Relaxed structures from a DFT study of the (120) twin boundary in monoclinic ZrO2

They can include metastable forms and reference structures, such as a clean host or a free molecule. Learned potentials proposed many of the starting structures, and made any amorphous part.

One form of the boundary (104 O and 52 Zr atoms), relaxed in r2SCAN:
156
Lattice="5.3304 0 0 -1.6844 11.4317 0 -0.8478 4.5205 30.7012" pbc="T T T"
O 0.448 2.38 0.188
Zr 4.026 1.109 0.302
O 0.529 8.679 0.528
Zr 0.52 6.628 0.702
O 4.404 4.915 1.019
O 1.748 4.882 1.072
O 1.056 11.087 1.242
O -1.614 11.052 1.31
Zr 2.272 9.346 1.63
O 2.268 7.27 1.828
Zr 0.472 3.409 1.981
O 4.07 2.153 2.096
O -0.378 6.848 2.552
Zr 3.176 5.647 2.67
O 1.42 1.797 2.784
Zr -0.358 11.165 3.065
O 0.859 9.416 3.358
O 3.533 9.474 3.366
O 1.912 4.186 3.576
O 4.589 4.129 3.662
Zr 3.14 2.404 3.887
O 1.379 11.792 4.167
Zr -0.318 7.905 4.288
O 3.198 6.636 4.489
O -1.322 11.572 4.808
Zr 2.381 10.246 5.022
O 0.552 6.317 5.314
Zr 0.554 4.257 5.367
O 4.408 2.435 5.625
O 1.779 2.536 5.67
O 3.773 8.61 5.798
O 1.102 8.734 5.817
Zr 2.331 7.019 6.329
O 2.341 4.963 6.599
Zr 0.482 1.026 6.787
O 3.036 10.699 7
O 0.314 11.192 6.994
Zr 3.196 3.18 7.133
O -0.262 4.23 7.243
Zr -0.458 9.412 7.342
O 3.49 7.589 8.137
O 1.671 2.272 8.251
O 0.83 7.985 8.261
O 4.332 1.875 8.377
Zr 0.382 3.693 9.172
O -1.105 9.946 9.268
Zr 2.354 8.896 9.377
O 3.878 4.983 9.512
O 1.155 5.473 9.523
Zr -0.359 6.742 9.725
O 1.499 10.68 9.914
Zr 1.489 12.736 10.19
O 4.613 2.894 10.718
O 1.941 3.017 10.703
O 0.934 8.249 10.836
O 3.564 8.15 10.884
Zr -0.286 9.975 11.141
O -0.291 12.033 11.198
Zr 3.218 4.535 11.483
O -0.488 5.862 11.707
O 2.354 12.353 12.03
Zr 0.519 2.183 12.233
O 2.208 6.07 12.341
Zr 2.296 8.115 12.62
O 3.746 9.847 12.846
O 1.073 9.899 12.923
O 4.362 3.764 13.147
O 1.688 3.7 13.17
Zr 0.472 5.452 13.453
O 0.586 7.512 13.74
Zr 2.337 11.362 13.855
O -1.213 12.561 13.967
O 3.243 7.841 14.388
Zr -0.372 9.136 14.508
O 1.437 12.998 14.692
Zr 3.098 3.632 14.872
O -0.774 5.331 15.212
O 1.885 5.365 15.284
O 0.913 10.587 15.417
O 3.572 10.622 15.489
Zr -0.3 12.32 15.829
O 1.361 2.954 16.01
Zr 3.17 6.816 16.193
O -0.445 8.111 16.314
O 4.011 3.391 16.734
Zr 0.461 4.59 16.846
O 2.212 8.44 16.961
Zr 2.326 10.5 17.249
O 1.11 12.253 17.531
O -1.563 12.189 17.554
O 1.725 6.053 17.778
O -0.948 6.105 17.855
Zr 0.502 7.837 18.081
O 0.591 9.882 18.36
Zr 2.279 13.769 18.468
O 0.445 3.599 18.672
O 3.286 10.09 18.994
Zr -0.42 11.417 19.218
O 3.09 3.919 19.503
Zr 3.084 5.977 19.56
O -0.766 7.802 19.817
O 1.865 7.703 19.865
O 0.858 12.935 19.998
O -1.815 13.058 19.983
Zr 1.309 3.216 20.511
O 1.3 5.273 20.787
Zr 3.157 9.21 20.976
O 1.643 10.48 21.178
O -1.08 10.97 21.189
Zr 0.445 7.056 21.324
O 3.903 6.006 21.434
Zr 2.416 12.259 21.529
O -1.533 14.078 22.324
O 1.969 7.968 22.441
O 1.127 13.68 22.45
O -0.692 8.364 22.565
Zr 3.256 6.54 23.359
O 3.061 11.722 23.459
Zr -0.398 12.772 23.568
O 2.485 4.76 23.707
O -0.238 5.253 23.702
Zr 2.316 14.926 23.915
O 0.458 10.989 24.103
Zr 0.467 8.934 24.372
O 1.697 7.218 24.884
O -0.975 7.343 24.904
O 1.019 13.416 25.031
O -1.61 13.518 25.077
Zr 2.244 11.695 25.334
O 2.246 9.635 25.387
Zr 0.417 5.706 25.679
O 4.12 4.38 25.893
O -0.399 9.316 26.212
Zr 3.116 8.047 26.413
O 1.419 4.16 26.535
Zr -0.342 13.548 26.814
O -1.79 11.823 27.039
O 0.886 11.767 27.125
O -0.735 6.478 27.336
O 1.94 6.536 27.343
Zr 3.156 4.787 27.636
O 1.379 14.155 27.917
Zr -0.378 10.305 28.031
O 3.176 9.104 28.149
O -1.272 13.799 28.605
Zr 2.327 12.543 28.72
O 0.53 8.682 28.873
Zr 0.526 6.606 29.071
O 4.412 4.9 29.391
O 1.742 4.865 29.46
O 1.05 11.071 29.629
O -1.606 11.038 29.682
Zr 2.278 9.324 29.999
O 2.27 7.274 30.173
Zr -1.228 14.843 30.399
O 2.35 13.572 30.514

One form of the boundary (116 O and 58 Zr atoms), relaxed in r2SCAN:
174
Lattice="5.3304 0 0 -1.6844 11.4317 0 0.2162 5.8306 34.7881" pbc="T T T"
O -0.35 3.121 0.09
O 2.31 3.078 0.174
Zr 0.864 1.356 0.466
O -0.795 10.719 0.608
Zr 2.704 6.858 0.847
O 0.955 5.608 0.964
Zr 0.093 9.057 1.443
O 1.879 10.311 1.36
O 3.639 5.243 1.675
Zr 3.581 3.199 1.914
O 4.811 1.447 2.208
O 2.153 1.459 2.201
O 4.129 7.635 2.419
O 1.475 7.582 2.498
Zr 0.028 5.903 2.793
O -0.014 3.833 3.039
Zr 1.863 11.382 3.093
O 0.093 10.149 3.178
O 2.641 3.482 3.704
Zr 0.931 2.219 3.831
O 2.745 9.723 3.997
Zr 2.75 7.682 4.285
O 3.966 5.958 4.547
O 1.321 6.023 4.553
O 3.282 12.156 4.646
O 0.611 12.05 4.774
Zr -0.809 10.33 4.978
O -0.753 8.315 5.262
Zr 2.685 4.492 5.575
O 1.084 3.018 5.731
O 3.771 2.846 6.224
Zr 0.115 6.652 6.195
O 1.972 7.918 6.294
Zr 1.89 12.252 6.386
O 3.16 10.565 6.654
O 0.505 10.328 6.767
O 4.15 5.213 6.951
O 1.39 5.118 7.092
Zr -0.006 3.605 7.425
O 4.994 1.48 8.043
Zr 1.646 9.022 8.045
O 0.118 7.556 8.085
Zr -0.85 11.226 8.106
O 0.753 12.564 8.085
O 2.935 10.38 9.147
O -0.194 4.362 9.399
O 0.396 10.331 9.42
Zr 1.915 12.114 9.808
Zr 0.044 6.462 9.925
O 1.602 8.057 10.119
O 4.309 8.074 10.547
O 2.401 2.227 10.588
O 4.947 1.918 10.697
O 3.632 5.719 10.903
Zr 3.85 3.673 11.003
Zr 0.158 9.574 11.354
O 1.743 11.052 11.564
O 1.034 6.089 11.694
Zr 2.778 7.408 11.798
O -0.82 11.263 11.966
Zr -0.613 13.333 12.246
O 5.149 3.66 12.627
O 2.486 3.631 12.685
O 1.409 8.851 12.859
O 4.045 8.917 12.894
Zr 2.859 10.664 13.211
O 3.028 12.712 13.512
Zr 1.092 5.138 13.562
O 2.819 6.359 13.628
O 0.318 12.974 14.074
Zr 3.689 2.845 14.278
O 0.144 6.743 14.413
Zr 0.136 8.792 14.635
O 1.582 10.49 14.919
O -1.08 10.546 15.02
O 4.958 4.352 15.128
O 2.286 4.411 15.225
Zr 3.714 6.097 15.488
O 3.723 8.145 15.708
Zr 0.19 12.016 15.914
O 1.898 13.311 16.086
O 1.056 8.527 16.45
Zr 2.81 9.784 16.564
O -0.764 13.639 16.693
Zr 0.999 4.273 16.929
O -0.225 6.008 17.281
O 2.444 5.994 17.253
O 1.419 11.268 17.535
O 4.087 11.255 17.507
Zr 2.864 12.99 17.859
O 4.626 3.624 18.095
Zr 1.052 7.479 18.224
O 2.806 8.735 18.338
O 1.965 3.951 18.702
Zr 3.672 5.246 18.874
O 0.14 9.118 19.08
Zr 0.148 11.165 19.3
O 1.577 12.852 19.563
O -1.096 12.91 19.66
O 4.942 6.716 19.768
O 2.28 6.772 19.87
Zr 3.726 8.47 20.153
O 3.718 10.52 20.376
Zr 0.173 14.417 20.51
O 3.544 4.288 20.714
O 1.043 10.903 21.16
Zr 2.77 12.125 21.226
O 0.835 4.551 21.276
Zr 1.004 6.598 21.577
O -0.183 8.345 21.894
O 2.453 8.412 21.929
O 1.377 13.632 22.104
O -1.287 13.603 22.161
Zr 4.475 3.929 22.542
O 4.683 6 22.822
Zr 1.084 9.854 22.99
O 2.828 11.173 23.094
O 2.119 6.21 23.224
Zr 3.704 7.688 23.434
Zr 0.013 13.59 23.786
O 0.231 11.543 23.885
O -1.085 15.345 24.091
O -0.447 9.188 24.241
O 1.461 15.035 24.201
O 2.261 9.205 24.669
Zr 3.819 10.8 24.863
Zr 1.947 5.148 24.98
O 3.466 6.932 25.368
O 4.056 12.9 25.389
O 0.928 6.882 25.642
O 3.109 4.698 26.703
Zr 4.713 6.036 26.682
Zr 2.217 8.241 26.744
O 3.744 9.707 26.703
O -1.131 15.783 26.745
Zr 3.868 13.657 27.363
O 2.472 12.144 27.696
O -0.288 12.049 27.837
O 3.357 6.934 28.021
O 0.702 6.697 28.134
Zr 1.973 5.01 28.402
O 1.89 9.344 28.494
Zr 3.747 10.61 28.593
O 0.092 14.416 28.564
O 2.778 14.244 29.057
Zr 1.177 12.77 29.213
O 4.615 8.948 29.526
Zr 4.671 6.932 29.81
O 3.251 5.212 30.014
O 0.58 5.107 30.142
O 2.541 11.239 30.235
O -0.104 11.304 30.241
Zr 1.112 9.581 30.503
O 1.117 7.54 30.791
Zr 2.931 15.043 30.957
O 1.222 13.78 31.084
O 3.769 7.113 31.61
Zr 1.999 5.88 31.695
O 3.876 13.43 31.749
Zr 3.834 11.359 31.996
O 2.387 9.681 32.29
O -0.267 9.628 32.369
O -0.949 15.815 32.58
O 1.71 15.803 32.587
Zr 0.281 14.063 32.874
O 0.224 12.02 33.113
Zr 3.769 8.205 33.345
O 1.984 6.952 33.428
O 2.907 11.654 33.824
Zr 1.158 10.405 33.941
O 4.657 6.543 34.18
Zr 2.998 15.906 34.322
O 1.552 14.185 34.614
O 4.213 14.142 34.699

One form of the boundary (120 O and 60 Zr atoms), relaxed in r2SCAN:
180
Lattice="5.3304 0 0 -1.6844 11.4317 0 -1.5797 5.0161 35.3171" pbc="T T T"
O 1.474 8.809 0.14
O -1.19 8.784 0.172
Zr 2.706 7.071 0.486
O 2.696 5.007 0.615
Zr 0.88 1.162 0.817
O 2.737 11.365 0.908
O 0.036 4.625 1.349
Zr 3.602 3.389 1.463
O 0.063 10.927 1.728
Zr 0.099 8.882 1.923
O 3.991 7.205 2.207
O 2.316 1.919 2.332
O 1.337 7.125 2.295
O 4.973 1.867 2.467
Zr 1.85 11.578 2.743
O 1.911 9.524 2.937
Zr 0.04 5.648 3.138
O 3.622 4.436 3.247
Zr 2.772 7.916 3.895
O -0.719 9.058 3.865
O 0.986 4.07 3.979
Zr 0.962 2 4.144
O 0.467 11.685 4.442
O 3.178 11.61 4.471
O 4.145 6.395 4.807
O 1.477 6.462 4.831
Zr 2.749 4.675 5.144
O 2.731 2.614 5.209
Zr -0.86 10.227 5.56
O 2.703 8.947 5.682
O 0.044 2.229 5.923
Zr 3.608 0.946 5.996
Zr 0.134 6.29 6.472
O 4.133 4.728 6.724
O 1.382 4.679 6.805
O 0.67 10.92 6.766
O -0.025 8.4 6.914
O 3.268 10.935 7.182
Zr 1.83 9.451 7.555
Zr 0.054 3.331 7.668
O 3.691 1.921 7.796
O 2.647 7.581 8.227
O 1.012 1.66 8.5
O 0.152 6.382 8.61
Zr -0.843 8.102 8.994
O -0.098 10.002 9.177
Zr 2.76 2.413 9.442
O 4.341 3.763 9.499
O 2.472 10.017 9.504
Zr -1.376 11.448 9.635
O 1.608 4.086 9.657
Zr 1.767 6.151 10.115
O 3.329 7.645 10.66
O 0.662 7.844 10.664
O 4.089 1.536 10.804
O 1.428 1.595 10.927
Zr 0.118 3.31 11.157
O 0.283 5.406 11.408
Zr 2.032 9.302 11.498
O -1.56 10.532 11.598
O 2.866 5.632 11.951
Zr -0.75 6.967 12.213
O 1.078 10.863 12.32
Zr 1.105 12.904 12.605
O 1.535 3.236 12.935
O 4.205 3.178 12.854
O 0.512 8.488 13.127
O 3.169 8.547 13.132
Zr -0.697 10.22 13.437
O -0.616 12.271 13.713
Zr 2.781 4.727 13.801
O -0.829 5.984 13.99
O 2.034 12.626 14.402
Zr 0.109 2.463 14.523
O 1.847 6.338 14.631
Zr 1.904 8.401 14.881
O 3.364 10.1 15.186
O 0.697 10.142 15.26
O 1.362 3.949 15.422
O 4.027 3.969 15.458
Zr 0.135 5.685 15.783
O 0.176 7.744 15.992
Zr 1.976 11.598 16.19
O -1.607 12.867 16.312
O 2.838 8.109 16.696
Zr -0.744 9.368 16.822
O 1.051 13.228 17.012
Zr 2.757 3.858 17.193
O -1.138 5.575 17.504
O 1.529 5.612 17.56
O 0.537 10.836 17.758
O 3.204 10.873 17.813
Zr -0.691 12.59 18.124
O 1.015 3.22 18.305
Zr 2.81 7.08 18.495
O -0.772 8.339 18.622
O 3.674 3.581 19.005
Zr 0.09 4.85 19.127
O 1.891 8.703 19.325
Zr 1.931 10.762 19.535
O -1.961 12.478 19.859
O 0.705 12.499 19.896
O -1.298 6.348 20.131
O 1.369 6.305 20.057
Zr 0.162 8.046 20.436
O 0.219 10.11 20.686
Zr 1.958 13.985 20.794
O 0.033 3.822 20.915
O 2.896 10.463 21.327
Zr -0.715 11.721 21.516
O 2.682 4.177 21.604
Zr 2.763 6.228 21.88
O -1.103 7.901 22.185
O 1.554 7.959 22.19
O 0.532 13.211 22.382
O -2.138 13.269 22.464
Zr 0.961 3.544 22.712
O 0.989 5.585 22.997
Zr 2.817 9.48 23.104
O -0.799 10.816 23.366
O 3.626 5.916 23.719
Zr 0.034 7.145 23.819
O 1.783 11.042 23.909
Zr 1.948 13.138 24.16
O 0.639 14.853 24.391
O -2.022 14.911 24.513
O 1.405 8.604 24.653
O -1.263 8.803 24.657
Zr 0.299 10.297 25.202
Zr 3.443 4.999 25.682
O 0.458 12.362 25.66
O -0.406 6.431 25.813
O -2.275 12.685 25.818
Zr -0.694 14.035 25.875
O 2.164 6.446 26.14
Zr 2.91 8.345 26.323
O 1.915 10.066 26.707
O 1.054 14.787 26.817
O -0.58 8.867 27.09
O -1.625 14.527 27.521
Zr 2.012 13.116 27.649
Zr 0.236 6.997 27.763
O -1.202 5.512 28.135
O 2.091 8.048 28.404
O 0.684 11.768 28.513
O 1.396 5.527 28.551
O -2.066 11.719 28.593
Zr 1.933 10.157 28.845
Zr -1.542 15.502 29.322
O 2.023 14.219 29.394
O -0.637 7.501 29.635
Zr 2.926 6.221 29.757
O -0.664 13.834 30.108
Zr -0.682 11.773 30.173
O 0.589 9.986 30.486
O -2.078 10.053 30.51
O -1.112 4.837 30.846
O 1.599 4.763 30.875
Zr 1.104 14.448 31.173
O 1.081 12.378 31.339
Zr -0.706 8.532 31.422
O 2.786 7.39 31.452
O -1.555 12.012 32.07
Zr 2.026 10.8 32.179
O 0.156 6.924 32.38
Zr 0.217 4.87 32.575
O -2.907 14.581 32.85
O 0.73 9.323 33.022
O -0.249 14.528 32.985
O -1.925 9.243 33.11
Zr 1.967 7.566 33.394
O 2.003 5.52 33.589
Zr -1.536 13.059 33.854
O 2.031 11.822 33.968
O -0.671 5.083 34.409
Zr 1.186 15.286 34.5
O -0.629 11.441 34.702
Zr -0.64 9.377 34.832
O 3.256 7.663 35.145
O 0.593 7.639 35.178
